Relaxed structures from a DFT study of an O vacancy near the interface of orthorhombic Hf0.5Zr0.5O2(100) on amorphous SiO2

They can include metastable forms and reference structures, such as a clean host or a free molecule. Learned potentials proposed many of the starting structures, and made any amorphous part.

A periodic cell (Hf25O173Si37Zr25, charge +2), relaxed in r2SCAN:
260
Lattice="11.3069 0 0 0.0483 11.343 0 0 0 25.8547" pbc="T T T"
O 6.762 1.076 0.149
O 2.893 5.996 0.072
O 0.395 6.768 0.23
O 4.975 7.655 0.201
O 7.298 8.836 0.248
O 2.472 10.908 0.333
O 9.332 1.922 0.358
O 4.859 4.089 0.414
Zr 2.443 1.827 0.924
Hf 1.127 4.977 0.929
Zr 9.147 4.128 0.97
Hf 3.579 9.279 1
Zr 11.318 8.576 1.134
Zr 4.647 5.843 1.246
Zr 6.851 10.694 1.243
Hf 10.496 0.587 1.417
Hf 5.923 2.774 1.369
Hf 8.252 7.373 1.358
O 8.818 10.725 1.726
O 4.271 1.565 1.756
O 10.958 3.704 1.839
O 6.608 6.164 1.831
O 1.891 8.424 1.836
O 0.959 1.068 2.435
O 5.343 10.063 2.373
O 7.708 3.309 2.454
O 2.055 3.378 2.456
O 9.932 7.909 2.512
O 3.203 5.559 2.612
O 8.912 5.601 2.58
O 4.189 7.888 2.626
O 6.505 1.005 2.737
O 11.065 10.204 2.656
O 0.716 6.138 2.906
O 5.3 3.999 3.025
O 7.509 8.635 2.959
O 3.031 10.7 3.006
O 9.819 1.599 3.108
Zr 4.611 0.485 3.59
Zr 0.281 2.832 3.604
Zr 7.069 5.101 3.636
Zr 2.446 7.314 3.577
Zr 9.285 9.674 3.68
Hf 5.671 8.568 3.927
Hf 1.278 10.858 3.944
Hf 7.972 1.801 4.005
Hf 3.441 4.057 3.997
Hf 10.328 6.289 3.992
O 3.514 1.965 4.447
O 10.357 4.233 4.512
O 5.821 6.507 4.464
O 1.271 8.767 4.483
O 8.119 11.081 4.515
O 0.535 1.25 5.005
O 9.6 8.068 5.033
O 5.09 10.314 5.004
O 7.312 3.544 5.067
O 2.768 5.793 5.108
O 8.477 5.818 5.207
O 3.954 8.066 5.245
O 10.734 10.354 5.245
O 6.202 1.284 5.335
O 1.705 3.529 5.269
O 4.692 4.234 5.739
O 0.203 6.494 5.725
O 6.984 8.788 5.661
O 2.496 11.053 5.701
O 9.193 2.005 5.753
Zr 0.11 8.605 6.242
Zr 2.333 1.76 6.264
Zr 9.123 4.074 6.273
Zr 4.571 6.326 6.26
Zr 6.871 10.863 6.257
Hf 10.395 0.601 6.553
Hf 5.872 2.858 6.649
Hf 8.15 7.412 6.561
Hf 3.67 9.648 6.585
Hf 1.382 5.115 6.664
O 6.432 6.226 7.11
O 1.948 8.53 7.144
O 4.153 1.724 7.181
O 10.971 3.954 7.164
O 8.698 10.815 7.168
O 0.831 1.121 7.562
O 9.912 7.947 7.633
O 5.416 10.203 7.632
O 7.626 3.422 7.718
O 3.158 5.639 7.727
O 8.802 5.677 7.826
O 11.071 10.2 7.804
O 4.29 7.957 7.87
O 6.548 1.127 7.977
O 1.995 3.398 8.055
O 7.529 8.523 8.337
O 9.785 1.73 8.409
O 0.772 6.256 8.372
O 3.078 10.806 8.367
O 5.237 3.923 8.505
Zr 4.747 0.608 8.93
Zr 0.151 2.863 8.934
Zr 6.928 5.242 8.873
Zr 2.528 7.409 8.897
Zr 9.25 9.724 8.854
Hf 1.23 10.814 9.119
Hf 10.221 6.42 9.156
Hf 7.966 1.898 9.293
Hf 5.705 8.664 9.272
Hf 3.425 4.023 9.411
O 5.636 6.539 9.735
O 1.244 8.766 9.677
O 10.316 4.353 9.811
O 3.575 1.967 9.998
O 8.362 11.272 9.992
O 0.709 1.222 10.052
O 9.623 8.155 10.238
O 5.192 10.433 10.213
O 10.753 10.379 10.344
O 7.317 3.688 10.376
O 2.737 5.813 10.367
O 8.386 5.991 10.381
O 6.247 1.392 10.617
O 3.912 8.179 10.588
O 1.688 3.55 10.909
O 7.038 8.966 10.927
O 11.271 6.521 11.045
O 9.156 2.232 11.154
O 2.34 10.845 11.204
O 4.635 4.237 11.288
Zr 0.133 8.652 11.445
Zr 2.2 1.557 11.52
Zr 9.06 4.327 11.463
Hf 9.929 0.389 11.621
Zr 4.409 6.393 11.566
Zr 6.713 10.893 11.699
Hf 8.243 7.582 11.819
Hf 6.056 3.007 11.884
Hf 1.228 5.338 11.971
O 6.367 6.483 12.173
O 1.829 8.082 12.274
Hf 3.327 9.432 12.34
O 0.256 1.49 12.507
O 10.829 4.035 12.526
O 8.418 11.143 12.614
O 9.859 8.224 12.889
O 10.969 10.354 12.916
O 8.768 5.857 12.982
O 5 10.626 13.028
O 3.483 1.493 13.079
O 6.063 1.48 13.211
O 7.368 3.899 13.202
O 3.05 5.651 13.156
O 4.593 7.824 13.234
Si 11.247 2.766 13.403
O 7.261 8.434 13.501
Si 6.109 7.357 13.585
Si 4.737 0.737 13.781
O 0.726 5.903 13.852
Si 10.303 9.338 14.006
O 1.339 3.143 14.116
Si 7.771 5.222 14.118
O 2.622 9.854 14.158
O 10.2 2.327 14.548
Si 2.168 6.066 14.529
O 6.481 6.131 14.62
O 0.242 8.733 14.829
O 9.173 9.769 15.084
Si 1.811 8.943 15.204
O 2.479 7.455 15.279
O 4.709 0.777 15.41
O 8.646 5.045 15.47
Si 1.79 3.419 15.632
O 2.333 4.909 15.728
O 0.245 0.363 15.872
Si 10.667 1.683 15.945
O 2.724 2.26 16.11
O 9.312 7.512 16.366
Si 4.202 1.816 16.55
O 0.379 3.002 16.618
O 5.084 3.191 16.593
Si 9.103 9.113 16.582
Si 9.303 5.939 16.664
O 1.711 9.66 16.678
O 9.379 1.418 16.809
O 10.793 5.326 16.934
Si 0.468 10.598 17.107
O 7.544 3.173 17.378
O 7.686 9.338 17.376
O 10.373 9.791 17.359
Si 6.068 3.684 17.787
Si 11.084 4.075 17.897
Si 8.686 2.257 18.003
O 4.034 1.236 18.051
O 6.105 5.272 18.108
O 8.65 5.636 18.096
O 0.711 0.187 18.408
O 9.91 3.195 18.54
Si 7.056 9.024 18.875
O 8.095 1.192 19.017
O 0.839 4.416 19.027
Si 7.341 5.906 18.99
O 5.668 2.896 19.129
O 7.34 7.482 19.212
O 5.464 9.156 19.242
Si 4.501 1.845 19.496
O 1.394 6.943 19.586
O 0.723 9.456 19.849
O 7.85 10.008 19.868
Si 0.38 11.019 19.915
Si 8.505 0.08 20.124
O 10.131 11.248 20.146
Si 1.252 5.461 20.219
O 5.095 0.643 20.359
O 3.411 2.606 20.439
O 7.482 5.123 20.386
Si 1.586 8.278 20.5
O 3.14 8.728 20.523
Si 4.746 8.818 20.685
O 2.674 5.044 20.804
O 1.111 0.452 21.075
O 5.104 4.42 21.234
O 5.31 7.446 21.342
Si 3.61 3.908 21.431
O 8.044 0.678 21.514
O 0.231 5.521 21.485
Si 6.631 4.607 21.668
O 5.123 9.928 21.809
Si 4.83 0.169 21.894
O 0.921 7.988 21.954
O 7.252 3.193 22.121
O 3.341 0.451 22.372
Si 1.761 0.661 22.532
Si 7.305 1.64 22.537
Si 0.446 6.612 22.699
O 5.842 1.012 22.834
O 6.593 5.732 22.837
Si 5.558 6.988 22.885
O 3.374 3.718 23.026
O 1.43 2.137 23.114
O 4.162 6.662 23.619
O 10.418 6.669 23.605
O 1.272 10.926 23.629
O 1.666 6.266 23.69
O 6.265 8.179 23.746
O 8.241 1.542 23.846
Si 2.522 2.861 24.114
Si 2.857 6.94 24.578
O 3.326 1.737 24.937
O 2.703 8.467 25.098
Si 10.223 6.409 25.215
Si 5.928 8.67 25.227
Si 1.163 11.092 25.22
Si 7.968 1.948 25.345
O 1.881 3.579 25.476
O 10.715 4.774 25.523
O 5.252 10.1 25.59
O 7.44 3.434 25.7
O 0.608 1.212 25.757
O 8.671 5.878 25.793
O 9.717 7.956 25.799
O 11.215 10.254 25.851

A periodic cell (Hf25O173Si37Zr25, charge +1, net moment 1 μB), relaxed in r2SCAN:
260
Lattice="11.3069 0 0 0.0483 11.343 0 0 0 25.8547" pbc="T T T"
O 9.688 7.988 0.003
O 11.191 10.273 0.03
O 6.738 1.064 0.158
O 2.873 6.003 0.161
O 4.946 7.647 0.214
O 7.265 8.828 0.245
O 9.311 1.883 0.292
O 0.341 6.771 0.317
O 4.869 4.098 0.418
O 2.452 10.914 0.365
Zr 2.437 1.838 0.941
Zr 9.121 4.116 0.945
Hf 1.093 4.965 0.933
Hf 3.561 9.288 1.037
Zr 11.304 8.603 1.176
Zr 4.651 5.838 1.28
Zr 6.844 10.685 1.258
Hf 10.477 0.607 1.43
Hf 5.923 2.768 1.365
Hf 8.239 7.392 1.394
O 8.81 10.728 1.737
O 4.266 1.576 1.77
O 10.929 3.68 1.827
O 6.603 6.184 1.855
O 1.871 8.437 1.88
O 7.707 3.313 2.437
O 2.046 3.408 2.447
O 5.338 10.078 2.397
O 0.953 1.084 2.458
O 8.911 5.604 2.582
O 4.178 7.913 2.646
O 9.929 7.919 2.554
O 6.503 1.014 2.746
O 3.242 5.579 2.674
O 11.054 10.228 2.683
O 0.724 6.115 2.937
O 5.31 3.999 3.026
O 7.501 8.663 2.966
O 3.027 10.714 3.026
O 9.805 1.609 3.114
Zr 4.613 0.498 3.607
Zr 0.284 2.847 3.61
Zr 7.074 5.106 3.646
Zr 2.441 7.322 3.605
Zr 9.285 9.691 3.71
Hf 5.664 8.583 3.948
Hf 7.967 1.809 4.016
Hf 3.45 4.069 4.02
Hf 10.326 6.296 4.004
Hf 1.274 10.878 3.971
O 3.51 1.975 4.457
O 10.352 4.235 4.515
O 5.831 6.521 4.47
O 1.266 8.787 4.5
O 8.111 11.094 4.527
O 0.531 1.276 5.033
O 5.087 10.331 5.026
O 7.318 3.551 5.069
O 2.774 5.809 5.135
O 9.597 8.086 5.055
O 1.702 3.549 5.248
O 8.486 5.826 5.214
O 6.205 1.293 5.345
O 3.958 8.079 5.256
O 10.733 10.377 5.271
O 4.7 4.242 5.741
O 0.201 6.511 5.726
O 6.985 8.803 5.67
O 2.49 11.072 5.721
O 9.192 2.009 5.765
Zr 2.335 1.791 6.281
Zr 9.136 4.079 6.286
Zr 4.588 6.343 6.275
Zr 0.108 8.625 6.264
Zr 6.879 10.878 6.28
Hf 10.403 0.626 6.596
Hf 8.158 7.425 6.575
Hf 3.671 9.669 6.601
Hf 5.882 2.867 6.665
Hf 1.391 5.134 6.66
O 6.452 6.229 7.109
O 1.955 8.537 7.139
O 4.163 1.728 7.187
O 10.982 3.968 7.17
O 8.708 10.831 7.18
O 0.854 1.135 7.608
O 9.923 7.957 7.646
O 7.646 3.43 7.725
O 3.173 5.65 7.721
O 5.423 10.22 7.652
O 8.816 5.689 7.831
O 11.079 10.22 7.833
O 4.305 7.97 7.864
O 6.552 1.145 7.993
O 2.027 3.4 7.973
O 7.542 8.546 8.328
O 9.8 1.749 8.425
O 0.784 6.263 8.365
O 3.084 10.808 8.382
O 5.261 3.941 8.486
Zr 6.967 5.241 8.882
Zr 2.533 7.435 8.893
Zr 9.258 9.736 8.88
Zr 4.751 0.622 8.957
Zr 0.201 2.894 8.956
Hf 10.238 6.424 9.173
Hf 1.24 10.847 9.159
Hf 7.986 1.907 9.316
Hf 5.723 8.693 9.269
Hf 3.434 4.047 9.36
O 5.683 6.569 9.704
O 1.261 8.796 9.679
O 10.314 4.359 9.817
O 3.556 1.985 9.979
O 8.352 11.28 9.984
O 0.646 1.229 10.125
O 9.639 8.157 10.241
O 5.195 10.444 10.242
O 2.766 5.824 10.313
O 7.315 3.695 10.395
O 8.415 5.989 10.394
O 10.755 10.385 10.376
O 3.92 8.205 10.55
O 6.242 1.405 10.635
O 1.618 3.565 10.674
O 7.071 8.972 10.916
O 11.328 6.543 11.029
O 9.161 2.234 11.164
O 2.362 10.924 11.185
O 4.627 4.235 11.253
Zr 2.198 1.631 11.534
Zr 9.075 4.315 11.496
Zr 4.465 6.429 11.497
Zr 0.155 8.67 11.464
Hf 10.013 0.431 11.665
Zr 6.78 10.905 11.699
Hf 8.28 7.583 11.83
Hf 6.045 3.009 11.914
Hf 1.265 5.303 11.913
O 6.404 6.48 12.158
O 1.865 8.221 12.285
Hf 3.383 9.508 12.309
O 10.852 4.044 12.541
O 0.275 1.519 12.614
O 8.475 11.163 12.614
O 9.905 8.221 12.9
O 10.987 10.364 12.948
O 3.592 1.42 13.002
O 3.068 5.804 12.955
O 8.791 5.86 12.997
O 5.109 10.593 13.052
O 6.139 1.47 13.24
O 7.385 3.908 13.196
O 4.639 7.857 13.181
Si 0.21 2.89 13.444
O 1.804 3.362 13.377
O 7.3 8.429 13.49
Si 6.136 7.361 13.566
Si 4.823 0.699 13.797
O 0.793 5.973 13.778
Si 10.35 9.323 14.037
Si 7.794 5.22 14.134
O 2.697 9.949 14.138
Si 2.256 6.192 14.389
Si 2.985 3.544 14.582
O 6.498 6.14 14.61
O 0.331 8.759 14.815
O 10.906 2.667 14.871
O 9.217 9.641 15.145
O 2.584 7.533 15.195
Si 1.896 9.009 15.171
O 2.708 4.944 15.34
O 4.706 0.756 15.422
O 8.657 4.996 15.471
O 2.697 2.337 15.627
O 0.287 0.293 15.978
Si 10.957 1.752 16.21
Si 4.019 1.845 16.437
O 9.496 7.367 16.412
O 9.412 1.544 16.622
O 4.933 3.205 16.558
Si 9.214 8.957 16.636
Si 9.372 5.786 16.712
O 1.815 9.621 16.682
O 10.761 5.018 17.038
Si 0.544 10.509 17.154
O 0.445 2.622 17.315
O 7.404 3.086 17.276
O 7.79 9.156 17.435
O 10.472 9.659 17.404
Si 5.965 3.624 17.747
O 3.662 1.364 17.937
Si 8.596 2.184 17.859
Si 11.006 3.817 18.118
O 6.043 5.199 18.136
O 8.58 5.597 18.087
O 0.879 11.331 18.506
O 7.963 0.98 18.714
O 9.636 3.126 18.686
Si 7.063 8.927 18.904
Si 7.295 5.827 19.002
O 5.517 2.792 19.053
O 5.447 9.074 19.18
O 0.597 4.33 19.33
O 7.292 7.394 19.317
Si 4.251 1.85 19.39
O 1.23 6.907 19.68
O 7.78 9.965 19.913
Si 8.411 0.081 19.979
Si 0.288 10.962 19.969
O 10.043 11.297 20.006
O 0.51 9.383 20.097
O 4.772 0.56 20.179
O 3.268 2.644 20.418
O 7.434 5.043 20.401
Si 1.117 5.436 20.357
O 3.055 8.73 20.383
Si 1.519 8.239 20.565
Si 4.661 8.791 20.598
O 2.59 5.09 20.893
O 0.945 0.45 21.143
O 5.042 4.382 21.198
O 7.983 0.864 21.299
O 5.164 7.435 21.336
Si 3.535 3.916 21.427
Si 4.69 0.152 21.75
Si 6.552 4.607 21.682
O 0.157 5.521 21.662
O 5.028 9.918 21.709
O 1.077 7.932 22.099
O 7.169 3.238 22.252
O 3.245 0.43 22.353
Si 7.226 1.647 22.451
Si 1.674 0.657 22.553
O 5.751 1.008 22.617
O 6.492 5.764 22.818
Si 0.448 6.616 22.827
Si 5.456 7.013 22.876
O 3.35 3.692 23.028
O 1.379 2.134 23.152
O 4.085 6.669 23.65
O 10.398 6.775 23.683
O 6.171 8.209 23.732
O 1.227 10.919 23.668
O 8.111 1.418 23.793
O 1.605 6.192 23.86
Si 2.497 2.851 24.122
Si 2.82 6.932 24.656
O 3.307 1.732 24.95
O 2.652 8.463 25.158
Si 5.887 8.669 25.235
Si 7.935 1.908 25.291
Si 10.191 6.441 25.267
Si 1.144 11.1 25.254
O 1.871 3.58 25.486
O 10.687 4.789 25.518
O 5.216 10.097 25.62
O 7.437 3.408 25.656
O 0.6 1.225 25.785
O 8.645 5.895 25.816

A periodic cell (Hf25O173Si37Zr25, charge +2), relaxed in r2SCAN:
260
Lattice="11.3069 0 0 0.0483 11.343 0 0 0 25.8547" pbc="T T T"
O 6.759 1.075 0.149
O 2.887 5.998 0.073
O 0.39 6.767 0.228
O 4.968 7.658 0.199
O 7.293 8.837 0.244
O 2.472 10.913 0.332
O 9.329 1.92 0.351
O 4.857 4.091 0.413
Zr 2.443 1.832 0.916
Hf 1.122 4.974 0.922
Zr 9.142 4.128 0.966
Hf 3.575 9.284 1.004
Zr 11.316 8.577 1.129
Zr 4.644 5.846 1.244
Zr 6.85 10.693 1.244
Hf 10.496 0.589 1.415
Hf 5.921 2.774 1.367
Hf 8.25 7.375 1.354
O 8.818 10.726 1.722
O 4.269 1.565 1.752
O 10.953 3.704 1.836
O 6.604 6.168 1.831
O 1.887 8.425 1.838
O 0.959 1.071 2.432
O 2.053 3.384 2.447
O 5.34 10.065 2.37
O 7.706 3.31 2.452
O 9.93 7.91 2.508
O 3.207 5.563 2.616
O 8.909 5.603 2.578
O 4.186 7.891 2.626
O 6.504 1.007 2.736
O 11.065 10.206 2.654
O 0.715 6.136 2.906
O 5.3 3.998 3.024
O 7.508 8.64 2.953
O 3.029 10.7 3.005
O 9.817 1.601 3.107
Zr 4.609 0.487 3.588
Zr 0.28 2.835 3.601
Zr 7.066 5.102 3.635
Zr 2.443 7.315 3.578
Zr 9.285 9.675 3.678
Hf 5.67 8.569 3.925
Hf 1.276 10.861 3.943
Hf 7.97 1.802 4.004
Hf 3.439 4.06 3.998
Hf 10.325 6.289 3.99
O 3.507 1.968 4.44
O 10.353 4.232 4.513
O 5.822 6.509 4.465
O 1.271 8.769 4.485
O 8.121 11.083 4.512
O 0.532 1.253 5.002
O 9.599 8.068 5.03
O 5.089 10.315 4.997
O 7.31 3.546 5.07
O 2.765 5.797 5.113
O 8.475 5.819 5.208
O 3.955 8.066 5.245
O 10.733 10.356 5.244
O 6.202 1.284 5.331
O 1.701 3.534 5.266
O 4.69 4.236 5.734
O 0.199 6.495 5.724
O 6.984 8.789 5.657
O 2.494 11.058 5.7
O 9.189 2.008 5.76
Zr 0.106 8.604 6.242
Zr 2.333 1.766 6.262
Zr 9.118 4.078 6.276
Zr 4.574 6.327 6.262
Zr 6.87 10.863 6.254
Hf 10.39 0.602 6.55
Hf 5.873 2.86 6.648
Hf 8.146 7.412 6.564
Hf 3.668 9.65 6.58
Hf 1.38 5.119 6.668
O 6.431 6.229 7.118
O 1.943 8.535 7.144
O 4.157 1.722 7.167
O 10.963 3.961 7.171
O 8.699 10.814 7.165
O 0.825 1.125 7.556
O 9.909 7.948 7.635
O 5.411 10.207 7.617
O 7.633 3.419 7.732
O 3.156 5.644 7.731
O 8.793 5.678 7.832
O 11.073 10.203 7.802
O 4.285 7.961 7.868
O 6.553 1.129 7.974
O 1.987 3.408 8.047
O 7.531 8.535 8.329
O 9.788 1.718 8.436
O 0.764 6.267 8.375
O 3.08 10.807 8.37
O 5.238 3.932 8.48
Zr 4.754 0.604 8.923
Zr 0.148 2.868 8.937
Zr 6.923 5.23 8.888
Zr 2.527 7.428 8.902
Zr 9.247 9.725 8.851
Hf 1.23 10.838 9.103
Hf 10.211 6.412 9.164
Hf 7.955 1.902 9.309
Hf 5.709 8.657 9.27
Hf 3.431 4.059 9.392
O 5.632 6.537 9.731
O 1.272 8.805 9.696
O 10.289 4.338 9.826
O 0.792 1.251 10.046
O 3.579 1.994 9.953
O 8.339 11.267 9.989
O 9.621 8.159 10.24
O 5.228 10.428 10.192
O 10.767 10.4 10.336
O 7.27 3.667 10.414
O 2.721 5.839 10.362
O 8.38 5.98 10.395
O 6.212 1.382 10.606
O 3.914 8.19 10.591
O 1.702 3.569 10.911
O 7.035 8.933 10.926
O 11.271 6.527 11.038
O 9.142 2.205 11.185
O 4.626 4.273 11.239
O 2.421 10.92 11.269
Zr 0.131 8.652 11.443
Zr 2.282 1.607 11.511
Zr 9.017 4.302 11.482
Hf 9.959 0.375 11.636
Zr 4.409 6.395 11.56
Zr 6.76 10.889 11.671
Hf 8.243 7.575 11.836
Hf 5.949 2.935 11.922
Hf 1.227 5.349 11.966
O 6.357 6.502 12.182
O 1.821 8.091 12.28
Hf 3.333 9.43 12.367
O 0.313 1.477 12.487
O 10.83 4.028 12.511
O 8.495 10.984 12.576
O 3.93 1.823 12.868
O 9.871 8.201 12.901
O 11.016 10.328 12.918
O 8.727 5.817 12.997
O 4.973 10.678 12.991
O 6.361 1.333 13.198
O 7.242 3.9 13.227
O 3.052 5.661 13.153
O 4.587 7.851 13.241
Si 11.276 2.757 13.369
O 7.265 8.435 13.516
Si 6.097 7.374 13.593
Si 4.92 0.803 13.72
O 0.726 5.895 13.851
Si 10.314 9.326 14.006
O 1.38 3.121 14.079
Si 7.702 5.209 14.128
O 2.618 9.86 14.178
O 10.229 2.305 14.509
Si 2.169 6.068 14.525
O 6.437 6.149 14.635
O 0.241 8.723 14.85
O 9.183 9.768 15.081
Si 1.809 8.939 15.218
O 4.752 0.866 15.335
O 2.481 7.452 15.283
O 8.586 5.04 15.481
Si 1.796 3.415 15.608
O 2.331 4.904 15.718
O 0.248 0.35 15.87
Si 10.673 1.672 15.918
O 2.735 2.257 16.085
O 9.295 7.504 16.36
Si 4.226 1.854 16.514
O 0.385 2.996 16.586
O 5.083 3.241 16.584
Si 9.101 9.108 16.577
Si 9.28 5.931 16.654
O 1.71 9.651 16.695
O 9.368 1.426 16.76
O 10.773 5.308 16.891
Si 0.463 10.59 17.112
O 7.544 3.178 17.363
O 7.685 9.338 17.373
O 10.368 9.784 17.362
Si 6.077 3.704 17.784
Si 11.079 4.072 17.867
O 4.074 1.243 18.005
Si 8.686 2.251 17.97
O 6.121 5.288 18.117
O 8.666 5.635 18.108
O 0.698 0.189 18.407
O 9.917 3.177 18.51
Si 7.055 9.025 18.872
O 8.101 1.177 18.977
O 0.825 4.426 19.002
Si 7.358 5.913 19.003
O 5.68 2.901 19.118
O 7.361 7.49 19.223
O 5.459 9.141 19.229
Si 4.511 1.846 19.466
O 1.384 6.944 19.576
O 0.717 9.456 19.847
O 7.83 10.018 19.869
Si 0.37 11.018 19.915
Si 8.498 0.087 20.109
O 10.121 11.239 20.148
Si 1.243 5.459 20.203
O 5.088 0.637 20.331
O 3.416 2.607 20.405
O 7.489 5.13 20.4
Si 1.58 8.276 20.493
O 3.133 8.725 20.511
Si 4.739 8.815 20.673
O 2.667 5.035 20.779
O 1.098 0.453 21.074
O 5.101 4.423 21.219
O 5.301 7.446 21.338
Si 3.607 3.903 21.407
O 8.037 0.716 21.485
O 0.231 5.516 21.477
Si 6.623 4.616 21.673
O 5.115 9.93 21.792
Si 4.822 0.171 21.87
O 0.918 7.983 21.948
O 7.242 3.207 22.142
O 3.335 0.458 22.35
Si 1.756 0.662 22.527
Si 7.296 1.648 22.531
Si 0.442 6.607 22.693
O 5.833 1.014 22.811
O 6.576 5.739 22.842
Si 5.545 6.996 22.884
O 3.368 3.71 23.002
O 1.422 2.136 23.109
O 4.149 6.672 23.617
O 10.413 6.665 23.599
O 1.277 10.925 23.627
O 1.659 6.265 23.69
O 6.252 8.189 23.742
O 8.229 1.529 23.841
Si 2.519 2.862 24.102
Si 2.847 6.944 24.579
O 3.325 1.741 24.927
O 2.691 8.47 25.102
Si 10.219 6.409 25.21
Si 5.921 8.674 25.226
Si 1.163 11.094 25.217
Si 7.965 1.944 25.341
O 1.88 3.583 25.463
O 10.71 4.773 25.518
O 5.246 10.103 25.591
O 7.438 3.432 25.695
O 0.608 1.214 25.754
O 8.667 5.878 25.79
O 9.714 7.957 25.794
O 11.215 10.256 25.848
